Relaxed structures from a DFT study of interstitial H near the interface of HfO2/SiO2 on Si(110)

They can include metastable forms and reference structures, such as a clean host or a free molecule. Learned potentials proposed many of the starting structures, and made any amorphous part.

A periodic cell (H5Hf34O130Si122, charge +1), relaxed in r2SCAN:
291
Lattice="10.8885 0 0 0 11.549 0 -0.6497 0.8591 35.8661" pbc="T T T"
Si 2.393 5.832 0.165
Si 6.696 7.973 0.249
Si 8.018 5.997 0.264
Si 1.161 7.897 0.325
Si 2.537 9.842 0.284
Si 7.899 10.035 0.311
Si 6.755 3.959 0.359
Si 6.488 0.382 0.516
Si 8.112 2.041 0.508
Si 2.579 2.124 0.461
Si 1.086 3.928 0.533
Si 1.224 0.21 0.585
Si 3.917 5.957 2.081
Si 5.304 7.898 2.182
Si 3.878 9.796 2.249
Si 5.358 4.062 2.289
Si 9.323 5.978 2.274
Si 10.716 7.905 2.292
Si 9.317 9.852 2.258
Si 5.18 0.198 2.404
Si 9.425 2.098 2.425
Si 3.925 2.181 2.372
Si 10.759 0.163 2.47
Si 10.692 4.047 2.45
Si 2.592 5.981 4.115
Si 6.651 4.073 4.245
Si 8.005 5.987 4.216
Si 1.18 7.891 4.217
Si 6.609 7.895 4.161
Si 2.564 9.786 4.218
Si 7.989 9.804 4.206
Si 1.24 0.188 4.321
Si 6.628 0.188 4.251
Si 7.98 2.113 4.267
Si 2.544 2.15 4.268
Si 1.204 4.09 4.311
Si 3.906 5.982 6.101
Si 9.354 5.992 6.147
Si 5.278 7.885 6.101
Si 3.926 9.819 6.148
Si 9.35 9.814 6.145
Si 5.276 0.196 6.164
Si 10.717 0.189 6.173
Si 3.924 2.141 6.169
Si 9.36 2.133 6.189
Si 5.282 4.059 6.152
Si 10.723 4.063 6.226
Si 10.736 7.892 6.158
Si 1.214 0.203 8.047
Si 6.604 7.895 8.035
Si 6.626 0.209 8.088
Si 2.567 2.131 8.087
Si 8 2.128 8.12
Si 6.631 4.058 8.079
Si 2.575 5.967 8.076
Si 7.991 5.979 8.057
Si 1.219 7.912 8.073
Si 2.58 9.823 8.087
Si 7.974 9.806 8.071
Si 1.2 4.061 8.155
Si 9.407 6.009 9.93
Si 10.687 11.723 9.884
Si 3.887 2.146 10.04
Si 9.392 2.135 10.039
Si 5.305 4.032 10.024
Si 3.906 5.943 10.043
Si -0.136 7.921 9.987
Si 5.246 7.887 9.96
Si 9.336 9.822 9.994
Si 5.269 11.755 10.006
Si -0.161 4.07 10.095
Si 3.904 9.836 10.055
Si 6.848 4.042 11.823
Si 8.094 6.007 11.831
Si 6.696 7.894 11.786
Si 1.105 11.736 11.768
Si 2.353 2.164 11.851
Si 1.234 7.881 11.9
Si 6.661 11.785 11.896
Si 8.109 2.064 12.012
Si 2.54 5.938 12.004
Si 2.526 9.843 11.999
Si 8.039 9.827 11.973
Si 1.017 4.081 12.157
Si 5.362 4.095 13.544
Si 5.145 0.451 13.649
Si 3.801 2.356 13.609
Si 5.393 8.003 13.695
Si -0.124 11.726 13.73
Si 4.046 6.025 13.824
Si 9.277 6.009 13.84
Si -0.062 7.782 13.824
Si 4.094 9.934 13.791
Si 9.498 9.697 13.881
Si 9.213 1.909 14.147
Si 10.446 3.998 14.188
O 1.252 11.89 14.669
H 5.799 0.795 14.916
H 8.278 6.212 14.925
O 6.394 8.335 14.938
O 3.262 2.796 15.128
O 5.61 3.967 15.203
O 0.867 7.801 15.202
O 3.486 5.479 15.295
O 8.774 9.324 15.312
O 8.222 1.487 15.403
O 3.888 9.672 15.403
O 0.271 4.249 15.665
Si 4.086 4.037 15.87
Si 7.281 9.231 15.957
O 6.846 10.796 16.06
Si 1.27 11.551 16.248
O 0.454 10.158 16.351
Si 7.607 0.578 16.642
Si 0.934 8.63 16.592
Si 3.461 9.916 16.934
O 2.725 11.363 16.907
O 0.509 1.159 17.007
Si -0.123 4.519 17.212
O 2.424 8.692 17.218
O 9.407 5.4 17.338
O 4.037 3.921 17.443
O 7.171 8.496 17.358
O 6.519 1.405 17.525
O 8.792 11.633 17.62
O -0.063 8.041 17.679
O 10.419 3.173 18.024
O 1.071 5.279 17.991
O 4.548 9.942 18.12
Si 0.48 1.937 18.409
O 7.051 5.899 18.616
Si 8.639 5.767 18.7
O 1.94 2.317 19.003
Si 6.509 1.806 19.116
O 8.986 7.338 19.16
Hf 6.849 7.937 19.215
Si 10.479 8.015 19.245
O 7.305 3.173 19.32
Hf 3.657 3.727 19.382
Hf 9.116 11.139 19.506
O -0.113 1.016 19.633
Si 1.262 5.562 19.606
O 5.002 2.061 19.749
O 4.774 7.907 19.66
Si 4.238 9.485 19.679
O 2.846 5.591 19.838
O 7.721 9.63 19.874
O 7.26 0.615 19.966
O 0.602 7.005 19.983
O 10.386 9.459 19.963
O 9.001 4.988 20.071
O 2.741 9.823 20.123
O 0.581 4.378 20.459
O 5.033 4.789 20.503
Hf 7.008 4.551 20.726
O 5.249 10.109 20.768
O 6.722 6.725 21.004
Hf 1.62 1.461 21.078
O 2.999 2.967 21.142
Hf 4.501 6.649 21.442
O 9.039 11.3 21.531
Hf 6.926 10.769 21.633
O 3.189 12.041 21.795
Hf 10.108 4.667 21.921
Hf 4.598 2.123 22.003
O 6.406 3.066 22.048
O 3.097 7.975 22.006
O 0.732 11.208 21.983
O 9.565 7.442 22.083
Hf 2.5 10.004 22.149
Hf 10.008 9.436 22.235
O 8.088 5.031 22.523
O 7.815 9.203 22.582
O 5.669 12.023 22.613
O 9.456 2.882 22.674
O 1.021 2.178 22.814
O 3.416 5.58 22.797
Hf 7.755 7.125 22.823
O 0.959 8.789 22.942
O 0.54 5.543 22.981
O 5.623 7.408 23.097
Hf 10.149 0.891 23.235
Hf 1.791 6.983 23.454
O 3.766 2.907 23.721
Hf 7.591 2.929 23.75
O 3.798 10.024 23.752
O 8.247 0.987 23.89
O 9.798 10.495 23.886
O 6 4.694 24.442
Hf 4.031 4.845 24.551
Hf 4.897 8.503 24.627
O 6.309 10.137 24.594
Hf 4.986 11.69 24.567
Hf 1.912 2.316 24.734
O 6.065 1.892 24.764
O 8.349 6.746 24.756
O 3.343 7.13 24.823
O 0.196 1.155 25.002
O 3.138 0.78 25.227
O 2.079 4.303 25.255
O 0.684 6.842 25.336
Hf 8.294 10.568 25.417
O 7.973 3.534 25.648
Hf 7.159 5.451 26.034
O 5.876 7.088 25.991
O 9.74 9.253 26.014
Hf 9.806 7.371 26.122
O 8.892 12.056 26.497
O 3.892 5.426 26.637
O 4.529 9.241 26.588
O 5.299 11.827 26.608
Hf 6.451 2.363 26.724
Hf 1.758 5.725 26.788
O 1.595 2.072 26.855
O 4.403 2.615 27.055
O 7.379 9.841 27.053
Hf -0.084 12.084 27.062
O 8.587 6.169 27.339
Hf 3.286 0.833 27.374
O 6.222 4.292 27.411
O 1.749 10.873 27.364
O 0.143 4.681 27.537
Hf 4.477 7.325 27.461
O 2.471 7.59 27.58
Hf 5.733 10.207 27.912
O -0.088 7.418 27.97
Hf 1.141 9.071 28.257
Hf 4.356 4.126 28.431
O 6.776 1.691 28.523
O -0.372 1.753 28.527
O 2.448 4.659 28.475
O -0.491 10.461 28.481
Hf 1.057 3.099 28.649
O 5.395 8.488 28.923
O 4.313 11.455 28.939
Hf 9.784 5.687 28.968
O 4.888 6.03 29.025
O 2.791 2.046 29.14
O 8.037 11.33 29.606
O 8.282 4.62 29.73
Si 9.486 10.649 29.82
Si 7.246 1.156 29.964
O 0.212 4.36 30.116
O 1.716 8.941 30.076
O 4.723 3.312 30.33
O 9.133 9.181 30.303
H 2.364 11.539 30.421
Hf 4.006 1.082 30.59
O 9.772 6.76 30.641
Hf 5.366 7.2 30.614
O 8.267 2.183 30.668
O 5.968 0.827 30.882
O -0.502 11.444 30.901
Si 8.168 3.745 31.077
O 7.232 7.487 31.07
Si 8.782 7.898 31.186
O 4.012 8.405 31.337
Si 2.426 8.532 31.484
O 0.46 2.312 31.602
Si 0.069 3.894 31.674
Si 5.204 4.073 31.711
O 4.812 5.616 31.73
O 6.805 3.964 31.916
O 1.803 7.103 31.95
Si -0.168 0.89 32.104
O 9.411 4.064 32.104
O 3.512 11.934 32.419
O 1.113 4.67 32.646
O 9.026 8.343 32.736
O 2.102 9.591 32.652
O 4.433 3.158 32.834
O 9.343 1.133 32.932
O 0.926 11.824 33.112
Si 1.3 6.201 33.165
Si 2.373 11.096 33.172
O -0.16 6.617 33.712
Si 9.588 7.682 34.065
Si 4.338 3.069 34.434
Si 8.975 1.15 34.481
O 2.285 6.385 34.48
O 2.749 10.929 34.773
O 8.161 2.494 34.924
O 2.791 3.061 34.926
O 8.418 6.897 34.875
H 5.131 8.79 34.937
O 8.157 11.34 34.872
O 5.021 1.707 35.019
O 5.076 4.413 35.003
O 10.241 8.835 35.013
O -0.528 1.207 35.276
H -0.521 4.593 35.275

A periodic cell (H5Hf34O130Si122, net moment 1 μB), relaxed in r2SCAN:
291
Lattice="10.8885 0 0 0 11.549 0 -0.6497 0.8591 35.8661" pbc="T T T"
Si 2.411 5.843 0.111
Si 8.048 5.994 0.188
Si 6.713 7.96 0.213
Si 2.555 9.863 0.206
Si 6.776 3.95 0.289
Si 1.192 7.909 0.277
Si 7.91 10.017 0.309
Si 2.584 2.126 0.426
Si 1.227 0.216 0.526
Si 6.505 0.361 0.504
Si 8.115 2.031 0.473
Si 1.105 3.939 0.485
Si 3.928 5.956 2.041
Si 5.314 7.896 2.145
Si 5.373 4.065 2.23
Si 9.339 5.972 2.217
Si 10.738 7.901 2.25
Si 3.891 9.796 2.19
Si 9.335 9.84 2.243
Si 3.937 2.181 2.336
Si 5.187 0.198 2.382
Si 10.771 0.158 2.423
Si 9.44 2.093 2.385
Si 10.707 4.046 2.405
Si 2.603 5.978 4.082
Si 6.618 7.889 4.129
Si 6.642 0.184 4.224
Si 7.993 2.113 4.23
Si 2.555 2.152 4.235
Si 6.663 4.07 4.196
Si 8.018 5.987 4.167
Si 1.193 7.885 4.183
Si 2.576 9.784 4.169
Si 8 9.8 4.185
Si 1.252 0.183 4.278
Si 1.212 4.086 4.274
Si 5.286 0.194 6.135
Si 10.729 0.188 6.138
Si 3.934 2.137 6.137
Si 5.295 4.058 6.113
Si 3.916 5.977 6.072
Si 9.361 5.988 6.109
Si 5.287 7.883 6.073
Si 10.747 7.889 6.129
Si 3.935 9.813 6.109
Si 9.361 9.809 6.124
Si 9.37 2.13 6.158
Si 10.73 4.063 6.193
Si 1.222 0.198 8.019
Si 6.639 4.054 8.048
Si 7.999 5.98 8.025
Si 1.227 7.906 8.049
Si 6.611 7.891 8.012
Si 6.633 0.204 8.062
Si 2.576 2.13 8.059
Si 8.008 2.126 8.093
Si 1.206 4.056 8.126
Si 2.583 5.964 8.051
Si 2.588 9.821 8.056
Si 7.982 9.805 8.051
Si 9.413 6.005 9.902
Si 5.252 7.886 9.941
Si 10.698 11.723 9.864
Si 3.891 2.142 10.016
Si 9.399 2.129 10.017
Si 5.312 4.03 9.998
Si 3.912 5.939 10.022
Si -0.129 7.919 9.968
Si 3.908 9.832 10.032
Si 9.345 9.819 9.976
Si 5.273 11.753 9.981
Si -0.156 4.07 10.069
Si 2.359 2.166 11.837
Si 6.851 4.035 11.806
Si 8.095 6.005 11.803
Si 6.697 7.889 11.775
Si 1.111 11.733 11.757
Si 1.239 7.879 11.889
Si 6.665 11.779 11.869
Si 8.112 2.06 11.992
Si 2.545 5.939 11.986
Si 2.532 9.844 11.985
Si 8.042 9.824 11.955
Si 1.02 4.078 12.137
Si 5.366 4.096 13.532
Si 5.152 0.45 13.627
Si 3.81 2.352 13.594
Si 5.396 8.005 13.69
Si -0.125 11.721 13.72
Si 4.055 6.019 13.81
Si 9.278 6.007 13.814
Si -0.063 7.784 13.816
Si 4.103 9.933 13.785
Si 9.495 9.694 13.873
Si 9.213 1.902 14.137
Si 10.436 3.995 14.172
O 1.246 11.878 14.669
H 5.838 0.782 14.879
H 8.274 6.215 14.895
O 6.392 8.333 14.941
O 3.266 2.792 15.113
O 5.613 3.96 15.194
O 0.855 7.8 15.204
O 3.489 5.474 15.282
O 8.766 9.328 15.306
O 8.23 1.484 15.405
O 3.898 9.69 15.403
O 0.24 4.245 15.661
Si 4.087 4.032 15.861
Si 7.275 9.236 15.959
O 6.843 10.802 16.064
Si 1.261 11.547 16.25
O 0.447 10.153 16.361
Si 7.611 0.579 16.647
Si 0.932 8.626 16.596
Si 3.462 9.921 16.935
O 2.716 11.363 16.911
O 0.504 1.158 17.008
Si -0.164 4.508 17.208
O 2.429 8.691 17.207
O 9.364 5.389 17.333
O 4.03 3.917 17.434
O 7.163 8.514 17.369
O 6.527 1.409 17.536
O 8.789 11.625 17.628
O -0.049 8.034 17.696
O 10.387 3.159 18.017
O 1.022 5.271 17.994
O 4.54 9.953 18.13
Si 0.468 1.937 18.41
O 7.026 5.917 18.63
Si 8.614 5.777 18.699
O 1.924 2.332 19.002
Si 6.504 1.811 19.128
O 8.973 7.348 19.149
Hf 6.835 7.958 19.231
O 7.291 3.186 19.33
Si 10.473 8.008 19.259
Hf 3.654 3.728 19.381
Hf 9.113 11.127 19.516
O -0.118 1.014 19.636
Si 1.225 5.532 19.61
O 4.761 7.926 19.679
Si 4.239 9.51 19.698
O 4.995 2.062 19.753
O 2.809 5.567 19.823
O 7.724 9.63 19.907
O 7.261 0.626 19.983
O 0.569 6.976 20.003
O 10.389 9.454 19.975
O 8.98 5.003 20.071
O 2.745 9.844 20.146
O 0.546 4.346 20.465
O 5.014 4.823 20.497
Hf 6.982 4.57 20.729
O 5.267 10.132 20.772
O 6.708 6.755 21.021
Hf 1.6 1.477 21.091
O 2.992 2.972 21.144
Hf 4.494 6.673 21.471
O 9.047 11.303 21.532
Hf 6.927 10.811 21.674
O 3.163 12.047 21.809
Hf 10.077 4.679 21.925
Hf 4.572 2.12 22.029
O 6.371 3.077 22.049
O 3.079 7.986 22.016
O 0.717 11.219 21.998
O 9.538 7.472 22.096
Hf 2.484 10.014 22.175
Hf 9.999 9.464 22.269
O 8.055 5.048 22.512
O 5.619 12.015 22.648
O 9.438 2.913 22.706
O 7.808 9.247 22.651
O 1.011 2.184 22.832
O 3.402 5.583 22.8
Hf 7.738 7.144 22.841
O 0.523 5.554 22.966
O 0.944 8.798 22.964
O 5.606 7.429 23.128
Hf 10.131 0.915 23.249
Hf 1.768 6.985 23.468
O 3.745 2.894 23.746
O 8.177 0.977 23.781
Hf 7.553 2.927 23.755
O 3.754 10.016 23.797
O 9.812 10.549 23.91
O 5.966 4.684 24.448
Hf 4 4.861 24.567
O 6.251 10.131 24.627
Hf 4.935 11.69 24.619
O 8.33 6.67 24.746
Hf 4.869 8.491 24.689
O 6.04 1.871 24.796
Hf 1.894 2.32 24.778
O 3.328 7.111 24.83
O 0.151 1.214 25.027
O 3.092 0.765 25.283
O 2.08 4.298 25.277
O 0.69 6.806 25.334
Hf 8.222 10.546 25.393
O 7.947 3.521 25.645
O 9.574 9.146 25.881
Hf 7.128 5.451 26.032
O 5.839 7.089 26.035
Hf 9.8 7.308 26.119
O 8.804 12.088 26.42
O 3.893 5.43 26.671
O 4.51 9.235 26.666
O 5.26 11.799 26.662
Hf 6.448 2.332 26.753
Hf 1.746 5.726 26.839
O 1.591 2.079 26.903
O 7.346 9.858 27.069
Hf -0.181 12.111 27.067
O 4.393 2.566 27.169
O 8.563 6.137 27.34
Hf 3.221 0.788 27.445
O 6.226 4.272 27.412
Hf 4.432 7.346 27.548
O 1.689 10.906 27.512
O 0.138 4.691 27.577
O 2.437 7.517 27.648
O -0.113 7.416 27.961
Hf 5.739 10.2 27.985
O 10.232 10.451 28.288
Hf 4.39 4.167 28.415
O -0.465 1.812 28.488
O 2.455 4.566 28.489
Hf 1.05 9.101 28.482
O 6.79 1.718 28.559
Hf 1.043 3.06 28.705
Hf 9.779 5.705 28.971
O 5.39 8.489 29.032
O 4.309 11.45 29.032
O 4.893 6.035 29.077
O 2.652 1.858 29.284
O 8.143 11.383 29.538
O 8.257 4.684 29.77
Si 9.506 10.45 29.77
Si 7.37 1.165 29.956
O 2.29 8.949 30.003
H -0.031 9.23 30.02
O 0.188 4.363 30.138
O 8.602 9.181 30.246
O 4.726 3.274 30.305
Hf 4.165 1.147 30.588
O 8.356 2.234 30.649
O 9.786 6.859 30.592
Hf 5.391 7.166 30.706
O -0.523 11.384 30.83
O 6.089 0.881 30.918
Si 8.174 3.777 31.092
Si 8.705 7.884 31.181
O 7.234 7.231 31.271
Si 2.601 8.483 31.513
O 0.391 2.285 31.591
Si 0.048 3.881 31.69
Si 5.197 4.025 31.704
O 4.753 5.543 31.746
O 4.193 8.35 31.692
O 6.792 3.92 31.92
O 1.891 7.045 31.856
Si -0.25 0.84 32.037
O 9.401 4.102 32.14
O 3.31 11.794 32.12
O 1.118 4.649 32.643
O 2.022 9.5 32.633
O 9.071 8.42 32.683
O 4.439 3.037 32.79
O 9.273 1.07 32.887
Si 1.339 6.201 33.099
Si 2.273 11.026 33.081
O 0.841 11.763 33.055
O -0.115 6.671 33.622
Si 9.626 7.722 33.999
Si 8.967 1.129 34.448
Si 4.354 3.019 34.404
O 2.309 6.392 34.429
O 2.737 10.959 34.665
O 8.457 6.919 34.804
O 8.143 2.468 34.883
O 2.81 3.042 34.894
O 5.109 4.371 34.925
H 5.145 8.806 34.901
O 8.186 11.313 34.882
O 5.026 1.659 34.999
O -0.622 8.856 34.975
O -0.515 1.247 35.207
H -0.506 4.617 35.227

A periodic cell (H5Hf34O130Si122, net moment 1 μB), relaxed in r2SCAN:
291
Lattice="10.8885 0 0 0 11.549 0 -0.6497 0.8591 35.8661" pbc="T T T"
Si 2.389 5.815 0.235
Si 2.541 9.83 0.205
Si 8.017 6.001 0.27
Si 1.172 7.881 0.312
Si 6.715 7.979 0.269
Si 7.905 10.047 0.348
Si 6.753 3.972 0.363
Si 6.492 0.384 0.525
Si 2.601 2.121 0.477
Si 1.251 0.208 0.553
Si 8.091 2.062 0.554
Si 1.096 3.905 0.583
Si 3.928 5.956 2.115
Si 5.305 7.905 2.19
Si 3.879 9.792 2.202
Si 5.355 4.064 2.29
Si 9.336 5.971 2.269
Si 10.722 7.907 2.281
Si 9.33 9.847 2.276
Si 5.178 0.195 2.402
Si 9.434 2.08 2.444
Si 3.937 2.173 2.387
Si 10.779 0.157 2.45
Si 10.681 4.04 2.478
Si 2.59 5.983 4.138
Si 6.667 4.064 4.239
Si 8.011 5.991 4.212
Si 1.188 7.889 4.212
Si 6.619 7.888 4.17
Si 2.572 9.788 4.193
Si 7.998 9.801 4.222
Si 1.25 0.178 4.312
Si 6.636 0.173 4.25
Si 7.984 2.104 4.28
Si 2.545 2.152 4.277
Si 1.208 4.083 4.326
Si 5.291 4.059 6.147
Si 3.919 5.976 6.113
Si 9.363 5.986 6.146
Si 5.285 7.888 6.109
Si 3.936 9.808 6.131
Si 5.281 0.193 6.161
Si 10.728 0.188 6.172
Si 3.938 2.132 6.167
Si 9.371 2.123 6.197
Si 10.725 4.064 6.237
Si 10.746 7.892 6.16
Si 9.363 9.808 6.157
Si 1.233 0.192 8.044
Si 6.615 7.89 8.043
Si 6.636 0.203 8.082
Si 2.581 2.13 8.088
Si 8.006 2.129 8.124
Si 6.644 4.052 8.075
Si 2.586 5.964 8.086
Si 7.996 5.985 8.055
Si 1.234 7.903 8.075
Si 2.592 9.821 8.077
Si 7.981 9.809 8.08
Si 1.216 4.05 8.156
Si 9.421 6 9.922
Si 10.705 11.731 9.884
Si 3.902 2.14 10.04
Si 9.412 2.125 10.033
Si 5.319 4.031 10.023
Si -0.13 7.922 9.985
Si 5.257 7.889 9.97
Si 3.919 9.829 10.047
Si 9.358 9.82 9.994
Si 5.279 11.755 10.003
Si -0.154 4.076 10.086
Si 3.926 5.935 10.051
Si 6.867 4.026 11.825
Si 8.101 6.002 11.82
Si 6.714 7.882 11.798
Si 1.13 11.738 11.769
Si 2.374 2.175 11.866
Si 1.253 7.875 11.894
Si 6.681 11.775 11.883
Si 8.124 2.062 12.006
Si 2.555 5.948 12.006
Si 8.046 9.827 11.965
Si 2.532 9.851 11.989
Si 1.037 4.078 12.143
Si 5.379 4.107 13.544
Si 5.161 0.451 13.633
Si 3.836 2.352 13.615
Si 5.398 8.014 13.698
Si -0.114 11.721 13.726
Si 4.079 6.017 13.82
Si 9.295 6.008 13.827
Si -0.054 7.791 13.812
Si 4.114 9.933 13.765
Si 9.51 9.696 13.866
Si 9.24 1.906 14.141
Si 10.458 4.002 14.169
O 1.259 11.863 14.689
H 5.866 0.725 14.888
H 8.297 6.226 14.914
O 6.379 8.34 14.976
O 3.289 2.792 15.145
O 5.64 3.959 15.214
O 0.87 7.81 15.208
O 3.514 5.486 15.31
O 8.777 9.343 15.31
O 8.259 1.489 15.428
O 3.88 9.715 15.393
O 0.283 4.244 15.665
Si 4.114 4.04 15.861
Si 7.292 9.24 15.954
O 6.86 10.8 16.118
Si 1.274 11.543 16.263
O 0.454 10.156 16.409
Si 0.954 8.627 16.594
Si 7.632 0.588 16.65
Si 3.473 9.926 16.922
O 0.519 1.158 17.027
O 2.721 11.365 16.951
Si -0.105 4.518 17.202
O 2.449 8.691 17.218
O 4.067 3.932 17.449
O 9.427 5.406 17.351
O 7.207 8.511 17.376
O 6.55 1.417 17.554
O -0.017 8.02 17.704
O 8.806 11.645 17.659
O 10.437 3.182 18.038
O 1.087 5.271 18.002
O 4.566 9.945 18.116
Si 0.502 1.948 18.414
O 7.074 5.905 18.65
Si 8.666 5.777 18.707
O 1.965 2.33 19.015
Si 6.538 1.821 19.134
O 9.006 7.35 19.17
Hf 6.881 7.959 19.21
O 7.332 3.188 19.348
Si 10.51 8.011 19.259
Hf 3.68 3.733 19.367
Hf 9.157 11.15 19.519
Si 1.271 5.543 19.613
O -0.088 1.04 19.658
O 4.801 7.928 19.681
Si 4.261 9.508 19.672
O 5.029 2.075 19.775
O 2.855 5.59 19.855
O 7.754 9.638 19.923
O 7.301 0.64 20.001
O 0.602 6.978 20.015
O 10.421 9.461 19.978
O 9.029 5.001 20.083
O 2.764 9.835 20.13
O 0.601 4.339 20.459
O 5.047 4.806 20.515
Hf 7.024 4.58 20.73
O 5.269 10.148 20.761
O 6.737 6.744 21.025
Hf 1.628 1.514 21.093
O 3.017 2.999 21.16
Hf 4.513 6.664 21.434
Hf 6.941 10.808 21.633
O 9.082 11.302 21.564
O 3.193 0.523 21.79
Hf 10.118 4.631 21.908
Hf 4.603 2.148 22.015
O 3.125 8 22.024
O 0.748 11.239 22.014
O 6.417 3.081 22.06
O 9.551 7.494 22.052
Hf 2.511 10.033 22.139
Hf 10.021 9.451 22.241
O 8.111 5.035 22.522
O 5.662 12.039 22.632
O 9.467 2.855 22.689
O 7.83 9.275 22.665
O 3.417 5.606 22.814
Hf 7.772 7.162 22.825
O 1.035 2.198 22.855
O 0.541 5.564 22.924
O 0.97 8.798 22.916
O 5.637 7.445 23.094
Hf 10.184 0.883 23.258
Hf 1.78 6.994 23.436
Hf 7.606 2.915 23.738
O 3.758 2.927 23.756
O 3.793 10.073 23.755
O 8.241 0.945 23.858
O 9.895 10.467 23.963
O 5.974 4.721 24.439
Hf 4.006 4.879 24.571
Hf 4.865 8.523 24.59
O 6.286 10.159 24.605
Hf 5.001 11.724 24.591
O 8.409 6.672 24.709
O 6.061 1.928 24.76
Hf 1.934 2.334 24.786
O 3.323 7.185 24.824
O 0.219 1.169 25.03
O 3.18 0.788 25.292
O 2.058 4.319 25.292
O 0.618 6.793 25.278
Hf 8.26 10.461 25.254
O 7.965 3.544 25.64
Hf 7.181 5.502 25.973
O 5.865 7.104 25.952
Hf 9.799 7.528 26.044
O -0.171 9.318 26.357
O 8.932 11.868 26.441
O 4.604 9.297 26.589
O 5.412 11.858 26.649
Hf 6.437 2.431 26.713
O 3.842 5.487 26.659
Hf 1.648 5.751 26.841
O 1.643 2.053 26.898
O 7.536 9.637 26.969
Hf -0.085 11.993 27.022
O 4.397 2.626 27.13
O 8.599 6.273 27.283
Hf 3.327 0.812 27.432
O 6.202 4.371 27.364
Hf 4.482 7.386 27.432
O 0.094 4.551 27.54
O 1.838 10.909 27.463
O 2.491 7.648 27.558
O 0.043 7.165 27.864
Hf 1.011 9.087 27.912
Hf 5.924 10.198 27.862
Hf 4.357 4.218 28.387
O -0.413 1.694 28.465
O 6.808 1.884 28.541
O 2.415 4.588 28.467
O -0.482 10.449 28.596
Hf 1.026 3.012 28.681
Hf 9.78 5.655 28.866
O 5.51 8.518 28.896
O 4.873 6.097 29.018
O 4.425 11.455 29.007
O 2.694 1.845 29.253
O 7.993 11.419 29.466
O 8.254 4.717 29.746
Si 9.397 10.669 29.827
Si 7.315 1.278 29.93
O 0.199 4.358 30.123
O 1.197 8.547 30.123
O 4.675 3.343 30.298
H 0.4 7.956 30.276
O 8.838 9.269 30.328
O 9.853 6.949 30.456
Hf 4.151 1.149 30.572
O 8.378 2.262 30.627
Hf 5.324 7.23 30.589
O 6.081 0.992 30.927
O 10.25 11.438 30.95
O 3.776 8.403 31.014
Si 8.169 3.812 31.073
O 7.216 7.363 31.082
Si 8.73 7.899 31.148
Si 2.246 8.372 31.439
O 0.377 2.289 31.571
Si 0.045 3.883 31.678
Si 5.175 4.085 31.698
O 4.789 5.636 31.702
O 6.777 3.955 31.873
O 1.828 6.933 32.009
Si -0.28 0.903 32.128
O 9.396 4.147 32.107
O 3.288 11.753 32.076
O 1.927 9.507 32.522
O 1.107 4.561 32.698
O 9.069 8.281 32.687
O 4.424 3.131 32.808
O 9.257 1.186 32.959
Si 2.248 11.004 33.063
O 0.838 11.786 33.074
Si 1.288 6.08 33.255
O -0.187 6.54 33.692
Si 9.588 7.636 34.054
Si 4.359 3.071 34.437
Si 8.961 1.189 34.533
O 2.272 6.312 34.538
O 2.715 10.86 34.625
O 8.388 6.895 34.842
O 2.817 3.074 34.929
H 5.158 8.811 34.945
O 8.195 11.354 34.92
O 5.04 1.698 34.993
O 8.141 2.524 34.959
O 5.12 4.418 34.953
O -0.616 8.79 34.965
O -0.495 1.286 35.236
H -0.494 4.604 35.304
